Relaxed structures from a DFT study of the reaction O-H* + ZrCp(NMe2)3 → O-Zr(C5H5)(NMe2)2* + HNMe2 (first ligand exchange) on hydroxylated monoclinic ZrO2(-111), with 4.5 bridging OH per nm²

They can include metastable forms and reference structures, such as a clean host or a free molecule. Learned potentials proposed many of the starting structures, and made any amorphous part.

A slab (C9H28N2O78Zr37), relaxed in r2SCAN+rVV10 with the first 45 atoms held:
154
Lattice="11.9703 0 0 -4.9808 11.1149 0 0 0 30" pbc="T T F"
H 0.136 2.003 6.001
H 6.455 5.707 6.001
H 0.808 9.414 6
H 7.439 2.711 6.131
H 1.79 6.416 6.131
H -3.862 10.115 6.135
O -0.314 2.757 6.399
O 6.005 6.461 6.4
O 0.357 10.167 6.4
O 7.946 3.331 6.665
O 2.297 7.037 6.664
O -3.355 10.739 6.665
O 10.665 0.424 7.316
O 5.014 4.129 7.315
O -0.636 7.834 7.316
O 4.149 0.677 7.63
O 8.146 0.699 7.563
Zr 9.684 2.355 7.648
O -1.501 4.382 7.631
O 2.496 4.404 7.561
Zr 4.033 6.059 7.648
O -3.155 8.109 7.562
O 4.819 8.087 7.63
Zr -1.617 9.764 7.648
Zr 3.741 2.632 8.046
Zr -1.91 6.337 8.046
Zr 4.411 10.042 8.046
Zr 6.226 0.108 8.101
Zr 0.575 3.813 8.1
Zr 6.894 7.518 8.101
O 1.751 2.014 8.175
O 8.07 5.719 8.178
O 2.42 9.424 8.178
Zr 0.501 0.4 8.405
Zr 6.821 4.106 8.405
Zr 1.17 7.811 8.405
O 5.89 2.14 8.743
O 0.24 5.845 8.743
O 6.559 9.55 8.743
O -0.659 2.231 9.026
O 5.661 5.936 9.027
O 0.01 9.641 9.027
O 8.57 3.07 9.241
O 2.919 6.775 9.241
O -2.731 10.48 9.241
O 3.786 2.98 9.996
O -1.848 6.715 9.99
O 4.457 10.422 9.978
O 6.67 0.201 10.315
O 1.039 3.882 10.335
O 7.348 7.588 10.303
O 0.249 0.32 10.54
O 6.565 4.021 10.543
O 0.912 7.724 10.545
Zr 5.558 2.029 10.842
Zr 6.227 9.439 10.839
Zr -0.09 5.739 10.859
O -1.394 4.174 11.034
O 4.921 7.877 11.046
O 4.247 0.458 11.09
Zr -0.28 2.327 11.171
Zr 6.04 6.036 11.166
Zr 2.97 7.257 11.249
Zr 0.397 9.747 11.178
Zr 8.622 3.568 11.257
Zr -2.684 10.931 11.293
O 9.73 1.75 11.387
O 4.075 5.422 11.387
O -1.55 9.13 11.429
Zr 8.427 0.178 11.569
Zr 2.775 3.853 11.599
Zr -2.872 7.566 11.571
O 1.787 1.819 11.938
O 8.112 5.591 11.889
O 2.46 9.289 11.86
O 7.298 2.005 12.115
O 1.653 5.699 12.113
O -4.009 9.388 12.062
O 4.568 2.921 12.437
O 5.23 10.403 12.396
O -1.083 6.618 12.458
O -0.245 2.753 13.205
O 6.068 6.415 13.184
O 0.438 10.169 13.224
O 8.98 3.665 13.394
O 3.33 7.357 13.386
O -2.379 10.95 13.563
O 8.087 0.042 13.668
O 2.42 3.737 13.688
O -3.138 7.48 13.679
Zr 7.822 5.491 14.033
Zr 2.207 9.171 14.004
Zr 1.488 1.728 14.059
Zr 7.795 2.093 14.322
Zr 2.105 5.775 14.305
O 0.921 7.586 14.292
Zr 4.601 3.265 14.372
O 6.604 3.883 14.353
Zr -1.059 7.001 14.419
O 6.312 8.816 14.409
Zr -3.672 9.384 14.397
Zr 5.218 10.654 14.355
O 0.257 0.124 14.549
O 9.816 1.526 14.771
Zr -1.359 3.551 14.784
O 0.165 5.195 14.797
O 4.169 5.198 14.789
Zr 4.949 7.24 14.769
Zr -0.573 11.007 14.85
O 5.859 1.49 14.863
O 3.331 1.741 15.032
O -2.321 5.481 15.1
O -1.484 9.007 15.193
O 3.961 9.19 15.16
O 6.749 6.416 15.732
O 1.205 9.983 15.729
O 0.381 2.622 15.769
O 8.697 3.151 16.043
O 2.987 6.826 16.014
H 7.262 7.156 16.123
H 1.754 10.588 16.237
H 0.887 3.243 16.302
O -3.768 8.799 16.333
H 8.235 3.904 16.43
H 2.545 7.595 16.389
H -0.167 6.372 16.573
H 1.888 0.783 17.024
N -1.146 11.026 17.208
H 3.184 1.935 17.348
C -0.567 6.924 17.416
Zr -2.169 9.004 17.435
C 2.823 0.925 17.572
H 6.91 10.041 17.638
H 5.449 1.158 17.818
H -2.487 5.872 17.83
H 1.074 8.354 17.854
H 0.764 10.53 18.001
C 4.989 0.192 18.075
C -1.738 6.586 18.14
C 0.146 7.893 18.153
H 2.59 0.867 18.639
C 7.213 10.279 18.656
H 0.187 0.258 18.783
N -3.434 9.748 18.939
H 4.679 0.254 19.127
C -1.736 7.345 19.33
C -0.571 8.15 19.336
H 6.47 9.856 19.349
H -2.502 7.326 20.088
H -0.278 8.847 20.107
C -3.155 9.995 20.34
H -2.163 9.657 20.63
H -3.218 11.069 20.579
H -3.892 9.493 20.988

A slab (C9H28N2O78Zr37), relaxed in r2SCAN+rVV10 with the first 45 atoms held:
154
Lattice="11.9703 0 0 -4.9808 11.1149 0 0 0 30" pbc="T T F"
H 0.136 2.003 6.001
H 6.455 5.707 6.001
H 0.808 9.414 6
H 7.439 2.71 6.131
H 1.79 6.416 6.131
H -3.862 10.115 6.135
O -0.314 2.757 6.399
O 6.005 6.461 6.4
O 0.357 10.167 6.4
O 7.946 3.331 6.665
O 2.297 7.037 6.664
O -3.355 10.739 6.665
O 10.665 0.424 7.316
O 5.014 4.129 7.315
O -0.636 7.834 7.316
O 4.15 0.677 7.63
O 8.146 0.699 7.563
Zr 9.684 2.355 7.648
O -1.501 4.382 7.631
O 2.496 4.404 7.561
Zr 4.033 6.059 7.648
O -3.154 8.109 7.562
O 4.819 8.087 7.63
Zr -1.617 9.764 7.648
Zr 3.741 2.632 8.046
Zr -1.91 6.337 8.046
Zr 4.411 10.042 8.046
Zr 6.226 0.108 8.101
Zr 0.575 3.813 8.1
Zr 6.894 7.518 8.101
O 1.75 2.014 8.175
O 8.07 5.719 8.178
O 2.42 9.424 8.178
Zr 0.501 0.4 8.405
Zr 6.821 4.106 8.405
Zr 1.17 7.811 8.405
O 5.89 2.14 8.743
O 0.24 5.845 8.743
O 6.559 9.55 8.743
O -0.659 2.231 9.026
O 5.661 5.936 9.027
O 0.01 9.641 9.027
O 8.57 3.07 9.241
O 2.919 6.775 9.241
O -2.731 10.48 9.24
O 3.791 3.01 9.975
O -1.865 6.691 9.994
O 4.471 10.425 9.998
O 6.688 0.178 10.314
O 1.018 3.903 10.306
O 7.357 7.593 10.343
O 0.244 0.315 10.546
O 6.569 4.021 10.541
O 0.916 7.729 10.544
Zr 5.567 2.023 10.838
Zr -0.094 5.734 10.838
Zr 6.211 9.459 10.891
O 4.251 0.468 11.039
O 4.919 7.875 11.027
O -1.404 4.164 11.081
Zr -0.274 2.337 11.17
Zr 6.041 6.036 11.164
Zr 0.396 9.748 11.159
Zr -2.679 10.96 11.244
Zr 8.618 3.523 11.285
Zr 2.971 7.267 11.253
O 9.755 1.726 11.43
O 4.082 5.45 11.385
O -1.574 9.13 11.385
Zr 8.462 0.145 11.612
Zr 2.776 3.882 11.556
Zr -2.878 7.565 11.594
O 1.786 1.882 11.855
O 8.106 5.528 11.929
O 2.469 9.294 11.896
O 7.301 1.976 12.072
O 1.638 5.702 12.103
O -3.992 9.411 12.13
O 4.552 2.979 12.388
O -1.091 6.617 12.437
O 5.241 10.311 12.498
O -0.238 2.767 13.223
O 6.077 6.481 13.196
O 0.421 10.127 13.175
O 3.314 7.335 13.382
O -2.321 11.074 13.38
O 8.935 3.559 13.554
O 8.175 0.081 13.737
O 2.438 3.753 13.659
O -3.233 7.441 13.689
Zr 1.537 1.766 13.989
Zr 7.813 5.447 14.047
Zr 2.17 9.183 14.015
O 0.26 0.185 14.338
Zr 4.546 3.247 14.341
Zr 2.139 5.793 14.314
O 0.945 7.589 14.349
Zr -3.544 9.49 14.307
O 5.65 1.418 14.413
Zr 7.63 2.01 14.374
Zr -1.057 6.973 14.368
O 6.568 3.854 14.484
Zr 5.271 10.682 14.572
Zr -1.239 3.616 14.837
O 4.168 5.228 14.778
Zr 4.959 7.233 14.774
O -1.483 8.904 14.768
O 6.512 8.894 14.85
Zr -0.695 10.955 14.752
O 0.198 5.203 14.862
O 3.982 9.119 15.038
O -2.328 5.45 15.062
O 9.817 1.647 15.227
O 3.289 1.79 15.152
O 0.552 2.616 15.71
O 1.102 10.121 15.738
O 6.708 6.313 15.771
O 3.009 6.827 16.047
O -2.562 10.556 16.015
H 1.602 10.866 16.119
H 1.106 3.211 16.221
H 7.212 7.001 16.219
H 2.028 0.244 16.376
O 7.495 1.611 16.356
H 2.528 7.577 16.415
H -0.048 0.968 16.925
N 5.306 10.732 16.997
H 8.26 4.506 17.146
H -4.586 10.402 17.213
Zr 9.157 1.52 17.333
N 10.166 3.551 17.252
H 5.721 8.684 17.256
C 11.617 0.053 17.443
H -2.354 5.601 17.391
H 4.016 9.124 17.448
C 9.224 4.612 17.649
C 5.033 9.453 17.642
H 0.006 4.6 17.662
H 0.045 2.873 18.067
C -0.587 3.759 18.052
H 11.66 0.215 18.53
H 6.237 0.99 18.641
H 9.053 4.595 18.731
H 5.194 9.501 18.726
C 7.215 1.139 19.07
H -0.837 4.009 19.089
H 3.034 10.194 19.175
C 8.168 0.137 19.313
H 7.312 3.341 19.274
C 7.796 2.382 19.376
C 9.342 0.759 19.812
C 9.11 2.146 19.852
H 10.239 0.257 20.14
H 9.801 2.891 20.214

A slab (C9H28N2O78Zr37), relaxed in r2SCAN+rVV10 with the first 45 atoms held:
154
Lattice="11.9703 0 0 -4.9808 11.1149 0 0 0 30" pbc="T T F"
H 0.136 2.003 6.001
H 6.455 5.707 6.001
H 0.808 9.414 6
H 7.439 2.711 6.131
H 1.79 6.416 6.131
H -3.862 10.115 6.135
O -0.314 2.757 6.399
O 6.005 6.461 6.4
O 0.357 10.167 6.4
O 7.946 3.331 6.665
O 2.297 7.037 6.664
O -3.355 10.739 6.665
O 10.665 0.424 7.316
O 5.014 4.129 7.315
O -0.636 7.834 7.316
O 4.149 0.677 7.63
O 8.146 0.699 7.563
Zr 9.684 2.355 7.648
O -1.501 4.382 7.631
O 2.496 4.404 7.561
Zr 4.033 6.059 7.648
O -3.155 8.109 7.562
O 4.819 8.087 7.63
Zr -1.617 9.764 7.648
Zr 3.741 2.632 8.046
Zr -1.91 6.337 8.046
Zr 4.411 10.042 8.046
Zr 6.226 0.108 8.101
Zr 0.575 3.813 8.1
Zr 6.894 7.518 8.101
O 1.751 2.014 8.175
O 8.07 5.719 8.178
O 2.42 9.424 8.178
Zr 0.501 0.4 8.405
Zr 6.821 4.106 8.405
Zr 1.17 7.811 8.405
O 5.89 2.14 8.743
O 0.24 5.845 8.743
O 6.559 9.55 8.743
O -0.659 2.231 9.026
O 5.661 5.936 9.027
O 0.01 9.641 9.027
O 8.57 3.07 9.241
O 2.919 6.775 9.241
O -2.731 10.48 9.241
O 3.799 3.005 9.995
O -1.843 6.751 9.971
O 4.47 10.433 9.991
O 6.684 0.202 10.324
O 1.037 3.895 10.314
O 7.353 7.618 10.314
O 0.247 0.324 10.544
O 0.907 7.726 10.542
O 6.558 4.014 10.55
Zr -0.09 5.737 10.837
Zr 6.228 9.449 10.847
Zr 5.561 2.033 10.853
O 4.247 0.462 11.02
O -1.411 4.163 10.966
O 4.925 7.876 10.997
Zr -0.287 2.345 11.162
Zr 8.621 3.56 11.249
Zr 6.035 6.053 11.186
Zr 0.392 9.745 11.183
Zr 2.976 7.271 11.256
Zr -2.679 10.971 11.259
O 9.744 1.728 11.429
O 4.097 5.429 11.424
O -1.549 9.138 11.452
Zr 8.424 0.152 11.597
Zr 2.779 3.868 11.585
Zr -2.884 7.573 11.561
O 8.097 5.593 11.847
O 1.781 1.878 11.897
O 2.456 9.294 11.86
O 7.302 1.986 12.128
O 1.665 5.695 12.077
O -3.998 9.425 12.111
O -1.201 6.498 12.405
O 4.549 2.89 12.471
O 5.205 10.283 12.456
O -0.201 2.907 13.177
O 6.103 6.498 13.224
O 0.468 10.297 13.216
O 8.975 3.684 13.374
O 3.432 7.407 13.364
O -2.292 11.082 13.41
O 8.096 0.014 13.714
O 2.468 3.798 13.698
O -3.183 7.495 13.681
O 0.832 7.63 13.794
Zr 1.526 1.819 14.022
Zr 7.854 5.489 13.988
Zr 2.207 9.104 14
O 0.265 0.215 14.244
Zr 7.757 2.086 14.309
O 6.574 3.876 14.28
Zr 2.072 5.879 14.272
Zr -1.065 7 14.318
Zr -3.544 9.513 14.328
Zr 4.581 3.316 14.408
Zr 5.263 10.708 14.391
O 9.841 1.571 14.682
Zr -1.361 3.586 14.751
O 6.511 8.929 14.843
Zr -0.685 10.965 14.758
O 5.847 1.474 14.923
O 0.195 5.297 14.871
Zr 5 7.25 14.905
O -1.424 8.949 14.852
O 4.11 5.291 14.957
O 3.326 1.79 15.109
O -2.318 5.478 15.088
O 3.999 9.213 15.247
O 6.834 6.249 15.707
O 2.476 7.309 15.727
O 0.372 2.616 15.752
O 1.282 9.986 15.828
O 8.68 3.136 16.016
O -2.691 10.564 16.038
H 1.672 10.867 15.955
H 0.876 3.249 16.275
H 1.821 0.198 16.424
H 8.225 3.887 16.415
H 7.316 6.769 16.354
H 5.65 10.267 16.754
H 10.165 0.887 16.921
Zr 2.878 8.713 17.174
N 4.739 7.365 17.289
H 3.568 5.606 17.387
H -0.197 7.938 17.372
C 5.141 11.006 17.385
H 5.314 5.335 17.475
H 6.379 8.703 17.529
N 3.785 10.598 17.702
C 4.498 6.001 17.786
C 5.891 7.877 18.043
H 8.33 1.517 18.058
C 0.591 8.047 18.104
H 1.483 6.023 18.213
H 6.64 7.087 18.196
H 5.769 11.062 18.29
C 8.215 0.538 18.545
C 1.471 7.047 18.552
H 0.438 10.204 18.608
H 7.156 0.392 18.744
C 0.935 9.257 18.753
H 4.455 5.979 18.881
H 5.602 8.221 19.046
H 8.736 0.603 19.516
C 2.377 7.639 19.461
C 2.032 9.002 19.599
H 3.174 7.14 19.989
H 2.542 9.718 20.223

A slab (C11H35N3O78Zr37), relaxed in r2SCAN+rVV10 with the first 45 atoms held:
164
Lattice="11.9703 0 0 -4.9808 11.1149 0 0 0 30" pbc="T T F"
H 0.136 2.003 6.001
H 6.455 5.707 6.001
H 0.808 9.414 6
H 7.439 2.711 6.131
H 1.79 6.416 6.131
H -3.862 10.115 6.135
O -0.314 2.757 6.399
O 6.005 6.461 6.4
O 0.357 10.167 6.4
O 7.946 3.331 6.665
O 2.297 7.037 6.664
O -3.355 10.739 6.665
O 10.665 0.424 7.316
O 5.014 4.129 7.315
O -0.636 7.834 7.316
O 4.149 0.677 7.63
O 8.146 0.699 7.563
Zr 9.684 2.355 7.648
O -1.501 4.382 7.631
O 2.496 4.404 7.561
Zr 4.033 6.059 7.648
O -3.155 8.109 7.562
O 4.819 8.087 7.63
Zr -1.617 9.764 7.648
Zr 3.741 2.632 8.046
Zr -1.91 6.337 8.046
Zr 4.411 10.042 8.046
Zr 6.226 0.108 8.101
Zr 0.575 3.813 8.1
Zr 6.894 7.518 8.101
O 1.751 2.014 8.175
O 8.07 5.719 8.178
O 2.42 9.424 8.178
Zr 0.501 0.4 8.405
Zr 6.821 4.106 8.405
Zr 1.17 7.811 8.405
O 5.89 2.14 8.743
O 0.24 5.845 8.743
O 6.559 9.55 8.743
O -0.659 2.231 9.026
O 5.661 5.936 9.027
O 0.01 9.641 9.027
O 8.57 3.07 9.241
O 2.919 6.775 9.241
O -2.731 10.48 9.241
O 3.804 3.021 9.972
O -1.86 6.708 9.985
O 4.469 10.433 10.002
O 6.697 0.19 10.321
O 1.019 3.901 10.304
O 7.353 7.602 10.336
O 0.24 0.317 10.546
O 6.568 4.015 10.546
O 0.917 7.734 10.545
Zr 5.573 2.021 10.836
Zr -0.092 5.738 10.836
Zr 6.207 9.461 10.893
O 4.249 0.466 11
O 4.913 7.876 11.007
O -1.406 4.165 11.057
Zr -0.277 2.339 11.175
Zr 6.041 6.041 11.164
Zr 0.397 9.758 11.165
Zr -2.676 10.966 11.242
Zr 8.622 3.535 11.279
Zr 2.971 7.269 11.256
O 9.747 1.73 11.436
O 4.093 5.438 11.408
O -1.561 9.135 11.404
Zr 2.774 3.874 11.547
Zr 8.466 0.141 11.626
Zr -2.881 7.573 11.578
O 1.788 1.884 11.841
O 8.106 5.545 11.905
O 2.464 9.298 11.9
O 7.302 1.98 12.11
O 1.646 5.698 12.083
O -3.994 9.419 12.121
O 4.525 2.894 12.4
O -1.12 6.592 12.421
O 5.227 10.303 12.508
O -0.229 2.771 13.219
O 6.087 6.544 13.184
O 0.457 10.244 13.178
O 3.34 7.344 13.377
O -2.317 11.081 13.374
O 8.977 3.593 13.536
O 2.446 3.765 13.65
O -3.238 7.455 13.669
O 8.175 0.107 13.77
Zr 1.543 1.768 13.975
Zr 7.828 5.481 14.025
Zr 2.174 9.18 14.023
O 6.549 3.894 14.24
O 0.932 7.572 14.179
O 0.257 0.19 14.332
Zr 7.682 2.074 14.326
Zr 4.556 3.273 14.332
Zr 2.134 5.797 14.294
Zr -1.063 6.991 14.345
Zr -3.546 9.501 14.296
Zr 5.268 10.689 14.593
O 5.754 1.486 14.695
O -1.497 8.92 14.717
O 4.176 5.235 14.793
Zr 4.969 7.248 14.767
Zr -0.686 10.966 14.773
Zr -1.22 3.655 14.858
O 0.201 5.225 14.854
O 6.507 8.898 14.859
O 3.306 1.788 15.119
O -2.328 5.479 15.061
O 3.971 9.13 15.062
O 9.772 1.638 15.248
O 0.572 2.615 15.684
O 0.982 9.903 15.679
O 6.702 6.275 15.755
O 2.946 6.839 16.02
O -2.539 10.559 16.004
H 1.117 3.181 16.237
H 7.212 6.895 16.287
H 2.07 0.243 16.392
O 7.772 2.592 16.428
H 2.467 7.565 16.435
H 1.267 10.197 16.561
H 6.936 2.683 16.902
H 0.009 0.987 16.992
N 5.354 10.753 17.01
H 5.589 1.398 17.095
H 8.518 4.72 17.14
H -4.531 10.405 17.102
H 2.795 10.889 17.053
N -1.602 3.658 17.194
C 11.683 0.027 17.435
Zr 9.365 1.599 17.449
H 5.72 8.707 17.356
H 4.023 9.188 17.522
H -2.055 5.698 17.597
H 0.222 4.644 17.701
C 9.454 4.706 17.69
C 5.045 9.506 17.703
C 7.295 0.179 17.949
C 6.026 0.878 17.938
H 0.219 2.892 18.016
C -0.395 3.792 18.028
H 11.76 0.075 18.527
H 9.238 4.551 18.754
H 5.198 9.608 18.785
H -0.671 3.97 19.071
C 5.431 0.71 19.176
C 2.387 10.63 19.222
H 7.823 2.408 19.287
N 9.837 1.724 19.441
H 4.494 1.152 19.487
H 3.193 9.999 19.56
H -0.149 1.316 20.01
C 8.632 2.29 20.03
C 1.279 10.986 19.967
C 10.856 1.569 20.449
H 8.82 3.281 20.466
H 8.212 1.634 20.799
H -0.979 2.496 21.026
H 1.087 10.694 20.99
H 10.591 0.78 21.168

A slab (C11H35N3O78Zr37), relaxed in r2SCAN+rVV10 with the first 45 atoms held:
164
Lattice="11.9703 0 0 -4.9808 11.1149 0 0 0 30" pbc="T T F"
H 0.136 2.003 6.001
H 6.455 5.707 6.001
H 0.808 9.414 6
H 7.439 2.711 6.131
H 1.79 6.416 6.131
H -3.862 10.115 6.135
O -0.314 2.757 6.399
O 6.005 6.461 6.4
O 0.357 10.167 6.4
O 7.946 3.331 6.665
O 2.297 7.037 6.664
O -3.355 10.739 6.665
O 10.665 0.424 7.316
O 5.014 4.129 7.315
O -0.636 7.834 7.316
O 4.149 0.677 7.63
O 8.146 0.699 7.563
Zr 9.684 2.355 7.648
O -1.501 4.382 7.631
O 2.496 4.404 7.561
Zr 4.033 6.059 7.648
O -3.155 8.109 7.562
O 4.819 8.087 7.63
Zr -1.617 9.764 7.648
Zr 3.741 2.632 8.046
Zr -1.91 6.337 8.046
Zr 4.411 10.042 8.046
Zr 6.226 0.108 8.101
Zr 0.575 3.813 8.1
Zr 6.894 7.518 8.101
O 1.751 2.014 8.175
O 8.07 5.719 8.178
O 2.42 9.424 8.178
Zr 0.501 0.4 8.405
Zr 6.821 4.106 8.405
Zr 1.17 7.811 8.405
O 5.89 2.14 8.743
O 0.24 5.845 8.743
O 6.559 9.55 8.743
O -0.659 2.231 9.026
O 5.661 5.936 9.027
O 0.01 9.641 9.027
O 8.57 3.07 9.241
O 2.919 6.775 9.241
O -2.731 10.48 9.241
O 3.804 3.021 9.973
O -1.858 6.71 9.984
O 4.468 10.43 10.003
O 6.697 0.189 10.321
O 1.02 3.902 10.305
O 7.352 7.604 10.335
O 0.238 0.316 10.547
O 6.567 4.015 10.546
O 0.917 7.735 10.545
Zr 5.572 2.021 10.836
Zr -0.092 5.738 10.835
Zr 6.205 9.463 10.894
O 4.249 0.465 11
O 4.912 7.876 11.009
O -1.406 4.166 11.052
Zr -0.279 2.339 11.174
Zr 6.041 6.042 11.163
Zr 0.397 9.758 11.165
Zr -2.678 10.966 11.241
Zr 8.623 3.537 11.276
Zr 2.971 7.268 11.257
O 9.745 1.73 11.431
O 4.094 5.436 11.411
O -1.559 9.136 11.406
Zr 2.775 3.872 11.549
Zr 8.467 0.141 11.627
Zr -2.881 7.575 11.577
O 1.785 1.884 11.839
O 8.106 5.549 11.898
O 2.462 9.296 11.904
O 7.302 1.98 12.109
O 1.646 5.698 12.085
O -3.993 9.418 12.12
O 4.522 2.883 12.405
O -1.117 6.595 12.419
O 5.229 10.307 12.513
O -0.237 2.77 13.219
O 6.09 6.55 13.182
O 0.462 10.256 13.183
O 3.34 7.343 13.38
O -2.319 11.079 13.372
O 8.982 3.597 13.515
O 2.445 3.764 13.65
O -3.236 7.453 13.668
O 8.172 0.107 13.766
Zr 1.539 1.766 13.971
Zr 7.834 5.478 14.017
Zr 2.18 9.183 14.025
O 6.543 3.899 14.211
O 0.935 7.573 14.192
O 0.255 0.185 14.332
Zr 7.69 2.083 14.317
Zr 4.557 3.27 14.337
Zr 2.131 5.792 14.296
Zr -1.06 6.988 14.343
Zr -3.547 9.498 14.298
Zr 5.264 10.7 14.604
O 5.766 1.498 14.741
O -1.494 8.919 14.72
O 4.176 5.232 14.799
Zr 4.973 7.246 14.762
Zr -0.689 10.973 14.764
Zr -1.234 3.639 14.864
O 0.198 5.219 14.854
O 6.511 8.893 14.865
O 3.302 1.781 15.108
O -2.324 5.473 15.051
O 3.975 9.129 15.059
O 9.755 1.63 15.245
O 0.561 2.599 15.673
O 0.994 9.931 15.684
O 6.706 6.258 15.758
O 2.944 6.834 16.027
O -2.539 10.558 16.007
O 7.902 2.811 16.344
H 1.1 3.14 16.255
H 7.216 6.887 16.278
H 2.058 0.238 16.391
H 2.455 7.564 16.423
H 1.199 10.029 16.624
H 7.128 3.233 16.727
H 6.949 0.687 16.785
H 0.019 0.996 17.007
N 5.358 10.768 17.05
H 8.638 4.86 17.099
N -1.57 3.672 17.235
H 5.806 8.721 17.228
H -4.529 10.415 17.192
H 4.096 9.123 17.45
C 11.687 0.058 17.487
Zr 9.343 1.621 17.512
H 0.35 4.567 17.505
H -1.898 5.742 17.601
C 9.542 4.784 17.689
C 5.106 9.458 17.651
C 7.106 0.604 17.856
C -0.304 3.819 17.981
H 0.233 2.876 18.07
H 2.248 9.485 18.196
H 11.757 0.16 18.579
H 6.501 2.675 18.556
C 1.965 10.466 18.555
H 9.257 4.666 18.74
H 5.274 9.457 18.734
C 6.614 1.618 18.761
H -0.481 4.173 18.996
H 4.293 10.978 19.383
N 9.753 1.926 19.504
C 1.468 10.726 19.819
C 6.257 1.01 19.953
C 9.594 0.613 20.11
H 10.003 3.899 20.225
H 10.528 0.262 20.574
C 9.991 2.871 20.57
H 1.299 9.99 20.594
H 5.895 1.517 20.836
H 8.807 0.628 20.873
H -1.023 2.673 21.078
H 9.199 2.785 21.328

A slab (C11H35N3O78Zr37), relaxed in r2SCAN+rVV10 with the first 45 atoms held:
164
Lattice="11.9703 0 0 -4.9808 11.1149 0 0 0 30" pbc="T T F"
H 0.136 2.003 6.001
H 6.455 5.707 6.001
H 0.808 9.414 6
H 7.439 2.71 6.131
H 1.79 6.416 6.131
H -3.862 10.115 6.135
O -0.314 2.757 6.399
O 6.005 6.461 6.4
O 0.357 10.167 6.4
O 7.946 3.331 6.665
O 2.297 7.037 6.664
O -3.355 10.739 6.665
O 10.665 0.424 7.316
O 5.014 4.129 7.315
O -0.636 7.834 7.316
O 4.15 0.677 7.63
O 8.146 0.699 7.563
Zr 9.684 2.355 7.648
O -1.501 4.382 7.631
O 2.496 4.404 7.561
Zr 4.033 6.059 7.648
O -3.154 8.109 7.562
O 4.819 8.087 7.63
Zr -1.617 9.764 7.648
Zr 3.741 2.632 8.046
Zr -1.91 6.337 8.046
Zr 4.411 10.042 8.046
Zr 6.226 0.108 8.101
Zr 0.575 3.813 8.1
Zr 6.894 7.518 8.101
O 1.75 2.014 8.175
O 8.07 5.719 8.178
O 2.42 9.424 8.178
Zr 0.501 0.4 8.405
Zr 6.821 4.106 8.405
Zr 1.17 7.811 8.405
O 5.89 2.14 8.743
O 0.24 5.845 8.743
O 6.559 9.55 8.743
O -0.659 2.231 9.026
O 5.661 5.936 9.027
O 0.01 9.641 9.027
O 8.57 3.07 9.241
O 2.919 6.775 9.241
O -2.731 10.48 9.24
O 3.798 3.01 9.986
O -1.85 6.721 9.988
O 4.468 10.429 9.984
O 6.681 0.2 10.32
O 1.035 3.901 10.317
O 7.354 7.601 10.313
O 0.243 0.314 10.547
O 6.564 4.021 10.545
O 0.907 7.725 10.548
Zr 5.564 2.032 10.843
Zr -0.087 5.738 10.847
Zr 6.227 9.441 10.841
O 4.246 0.464 11.026
O -1.406 4.172 11.002
O 4.917 7.872 11.009
Zr -0.284 2.34 11.165
Zr 6.037 6.045 11.169
Zr 0.385 9.758 11.194
Zr 8.621 3.559 11.26
Zr 2.967 7.262 11.254
Zr -2.676 10.961 11.271
O 9.743 1.729 11.417
O 4.091 5.432 11.412
O -1.558 9.132 11.432
Zr 8.426 0.163 11.579
Zr 2.776 3.868 11.58
Zr -2.874 7.561 11.576
O 1.784 1.869 11.876
O 8.099 5.583 11.885
O 2.451 9.288 11.863
O 7.304 1.996 12.113
O 1.653 5.701 12.108
O -4.001 9.396 12.099
O 4.547 2.897 12.431
O -1.11 6.587 12.45
O 5.198 10.285 12.432
O -0.226 2.854 13.183
O 6.098 6.529 13.2
O 0.445 10.241 13.226
O 8.999 3.666 13.393
O 3.348 7.359 13.388
O -2.314 11.046 13.437
O 8.102 0.047 13.684
O 2.438 3.756 13.678
O -3.186 7.469 13.689
Zr 1.526 1.773 13.995
Zr 7.847 5.48 14.024
Zr 2.209 9.182 13.996
O 0.244 0.183 14.199
O 6.593 3.874 14.242
O 0.928 7.581 14.235
Zr 7.772 2.082 14.326
Zr 2.107 5.786 14.321
Zr -3.551 9.489 14.285
Zr 4.603 3.261 14.368
Zr -1.055 6.988 14.388
Zr 5.26 10.671 14.375
O 9.838 1.525 14.783
Zr -1.347 3.552 14.776
O 4.179 5.212 14.792
Zr 4.969 7.246 14.781
O 6.5 8.886 14.811
O 5.857 1.49 14.885
O 0.182 5.205 14.873
O -1.5 8.97 14.905
Zr -0.641 10.969 14.906
O 3.323 1.748 15.042
O -2.327 5.478 15.107
O 3.997 9.166 15.119
O 0.396 2.543 15.748
O 1.141 9.901 15.711
O 6.693 6.239 15.763
O 8.659 3.145 16.031
O 2.993 6.845 16.024
O -3.008 10.574 16.137
H 1.324 0.164 16.294
H 0.899 3.151 16.301
H 1.652 10.454 16.31
H 8.209 3.895 16.438
H 7.198 6.729 16.419
H 2.544 7.612 16.398
H -3.134 7.847 16.568
H 10.874 0.231 16.965
H 4.74 2.348 17.138
H -0.543 8.276 17.122
H 6.619 9.727 17.168
H 3.02 2.006 17.362
N 4.278 0.305 17.531
C -2.717 7.984 17.553
H 6.373 0.605 17.724
C 4.019 1.743 17.713
C 6.354 10.645 17.695
C -1.346 8.184 17.841
H 0.823 10.066 18.081
C 5.56 0.008 18.174
N 0.513 0.14 18.333
H -0.375 2.048 18.28
Zr -2.53 10.414 18.398
H 5.559 10.408 18.422
H 4.112 2.052 18.757
C -3.44 8.031 18.764
H 7.461 7.922 18.88
C 0.097 1.361 18.998
H 5.568 0.252 19.24
C -1.222 8.325 19.241
H 0.951 1.863 19.452
H 11.323 1.164 19.787
C -2.507 8.234 19.809
H -0.308 8.516 19.783
N 2.753 0.211 20.271
H 4.568 1.293 20.419
H -4.091 10.407 20.715
H -2.742 8.322 20.857
C 3.761 0.91 21.035
C -3.279 10.949 21.207
H 3.326 1.769 21.57
H 1.255 0.725 21.673
H 4.213 0.259 21.802
H -2.89 10.318 22.022
